Relaxed structures from a DFT study of the aqueous cleavage of the Si-H bond of Si-H on the dimer of a nine-atom cage cut from Si(100) and capped with H (a cluster model of silicon) by F⁻; 3 further explicit waters

They can include metastable forms and fragments. Learned potentials proposed many of the starting structures.

The reactants' complex (1 F, 20 H, 3 O and 9 Si atoms, charge -1, singlet), relaxed in B3LYP-D4 in a continuum of water:
33
pbc="F F F"
Si 3.646 -0.396 -1.123
Si 2.328 0.981 -2.503
Si 1.487 2.789 -1.262
Si 0.148 1.664 0.312
Si 1.694 0.864 1.897
Si 2.483 -1.063 0.811
Si 0.449 -2.064 0.2
Si -0.646 -0.259 -0.832
H -2.126 -0.377 -0.854
Si 0.315 -0.13 -2.976
F -4.054 -0.608 1.589
O -4.171 1.693 0.398
O -1.938 -0.241 3.043
O -3.52 -2.934 0.578
H 4.881 0.336 -0.722
H 4.068 -1.6 -1.893
H 3.095 1.386 -3.714
H 0.683 3.673 -2.151
H 2.543 3.613 -0.614
H -0.939 2.504 0.888
H 2.769 1.861 2.155
H 1.062 0.513 3.197
H 3.349 -1.924 1.664
H 0.607 -3.227 -0.715
H -0.275 -2.525 1.419
H -0.512 0.689 -3.906
H 0.507 -1.475 -3.583
H -3.298 2.091 0.529
H -4.114 0.803 0.849
H -1.354 -0.99 2.861
H -2.747 -0.404 2.482
H -3.719 -2.033 0.962
H -2.7 -3.208 1.013

The products' complex (1 F, 20 H, 3 O and 9 Si atoms, charge -1, singlet), relaxed in B3LYP-D4 in a continuum of water:
33
pbc="F F F"
Si 0.701 -3.4 -1.026
Si -0.561 -1.988 -2.411
Si -2.615 -1.559 -1.366
Si -1.896 -0.294 0.476
Si -1.055 -1.893 1.984
Si 1.048 -2.375 1.058
Si 1.955 -0.225 0.719
Si 0.056 1.006 0.022
H -2.728 2.415 -1.485
Si 0.321 0.189 -2.327
F -0.134 1.644 1.717
O 0.065 2.656 -0.443
O 2.096 4.211 0.715
O 1.687 2.927 3.216
H 0.017 -4.714 -0.842
H 2.019 -3.687 -1.663
H -0.705 -2.604 -3.764
H -3.494 -0.776 -2.283
H -3.375 -2.777 -0.962
H -3.003 0.486 1.105
H -0.885 -1.31 3.347
H -1.91 -3.107 2.128
H 1.891 -3.253 1.923
H 2.584 0.227 1.996
H 3.048 -0.29 -0.295
H 1.709 0.182 -2.897
H -0.478 0.964 -3.34
H 2.081 3.856 1.629
H 1.383 3.704 0.269
H 2.395 2.293 3.407
H -3.333 2.291 -1.93
H 0.1 2.799 -1.399
H 1.014 2.403 2.723

An intermediate (1 F, 20 H, 3 O and 9 Si atoms, charge -1, singlet), relaxed in B3LYP-D4 in a continuum of water:
33
pbc="F F F"
Si 2.508 -2.634 0.355
Si 3.366 -0.993 -1.084
Si 2.005 -0.838 -2.988
Si -0.001 -0.041 -2.056
Si -0.906 -1.973 -1.059
Si 0.3 -2.089 0.95
Si 0.19 0.111 1.794
Si 0.267 1.396 -0.178
H 0.525 2.866 -0.3
Si 2.808 1.111 -0.202
F -4.292 1.559 2.78
O -3.49 0.259 0.919
O -2.187 3.381 2.047
O -1.581 1.722 -0.092
H 2.536 -3.992 -0.264
H 3.352 -2.712 1.584
H 4.786 -1.314 -1.428
H 1.787 -2.11 -3.735
H 2.607 0.132 -3.949
H -0.943 0.49 -3.088
H -0.703 -3.194 -1.894
H -2.37 -1.853 -0.812
H -0.235 -3.107 1.902
H -1.037 0.229 2.638
H 1.347 0.366 2.698
H 3.592 1.33 1.065
H 3.444 2.079 -1.167
H -2.924 2.891 2.453
H -3.98 0.994 1.98
H -4.166 0.114 0.24
H -2.75 0.79 0.474
H -1.937 2.818 1.275
H -1.917 2.211 -0.861

An intermediate (1 F, 20 H, 3 O and 9 Si atoms, charge -1, singlet), relaxed in B3LYP-D4 in a continuum of water:
33
pbc="F F F"
Si -3.82 0.554 -0.572
Si -2.494 1.991 0.733
Si -0.678 2.672 -0.588
Si 0.487 0.65 -0.9
Si -0.736 -0.467 -2.564
Si -2.549 -1.274 -1.314
Si -1.315 -2.129 0.493
Si 0.25 -0.356 1.238
H 1.201 -1.361 1.806
Si -1.445 0.749 2.44
F 1.496 0.965 1.85
O 2.649 -2.895 -0.346
O 4.31 -0.762 -0.932
O 4.05 0.888 1.229
H -4.971 0.068 0.245
H -4.401 1.311 -1.72
H -3.319 3.127 1.242
H -1.11 3.309 -1.865
H 0.149 3.672 0.148
H 1.898 0.917 -1.301
H 0.023 -1.611 -3.149
H -1.101 0.44 -3.69
H -3.418 -2.212 -2.088
H -0.619 -3.341 -0.058
H -2.256 -2.687 1.52
H -0.984 1.682 3.51
H -2.428 -0.178 3.072
H 2.155 -2.612 0.439
H 3.093 0.906 1.489
H 3.903 -0.274 -1.663
H 3.234 -2.128 -0.555
H 4.518 0.544 2.005
H 4.227 -0.154 -0.152

A reactant or product on its own (14 H and 9 Si atoms, singlet), relaxed in B3LYP-D4 in a continuum of water:
23
pbc="F F F"
Si 0.179 0.973 -2.211
Si -1.474 -0.58 -1.582
Si -2.588 0.202 0.332
Si -0.836 0.2 1.903
Si 0.384 2.157 1.434
Si 1.636 1.467 -0.43
Si 2.528 -0.532 0.42
Si 0.584 -1.581 1.232
Si -0.446 -2.489 -0.679
H 0.963 0.425 -3.353
H -0.476 2.228 -2.677
H -2.379 -0.87 -2.729
H -3.673 -0.747 0.709
H -3.185 1.555 0.165
H -1.294 0.101 3.315
H 1.299 2.521 2.551
H -0.507 3.316 1.16
H 2.668 2.452 -0.86
H 3.221 -1.36 -0.605
H 3.495 -0.233 1.513
H 0.843 -2.577 2.307
H 0.54 -3.127 -1.593
H -1.48 -3.5 -0.323

A reactant or product on its own (1 F, 13 H and 9 Si atoms, singlet), relaxed in B3LYP-D4 in a continuum of water:
23
pbc="F F F"
F -3.486 -0.109 1.124
Si -1.876 0.014 0.792
Si -1.09 2.23 0.892
Si 0.781 2.036 -0.52
Si 2.333 0.536 0.418
Si 1.352 -1.55 0.894
Si 0.312 -2.392 -1.038
Si -1.35 -0.764 -1.395
Si -0.238 1.053 -2.395
Si -0.539 -1.249 2.261
H -2.074 3.18 0.304
H -0.768 2.658 2.279
H 1.432 3.346 -0.802
H 3.463 0.34 -0.533
H 2.888 1.119 1.672
H 2.357 -2.471 1.492
H 1.226 -2.518 -2.205
H -0.282 -3.726 -0.752
H -2.542 -1.249 -2.143
H -1.198 2.011 -3.009
H 0.725 0.611 -3.438
H -0.264 -0.537 3.537
H -1.161 -2.568 2.563
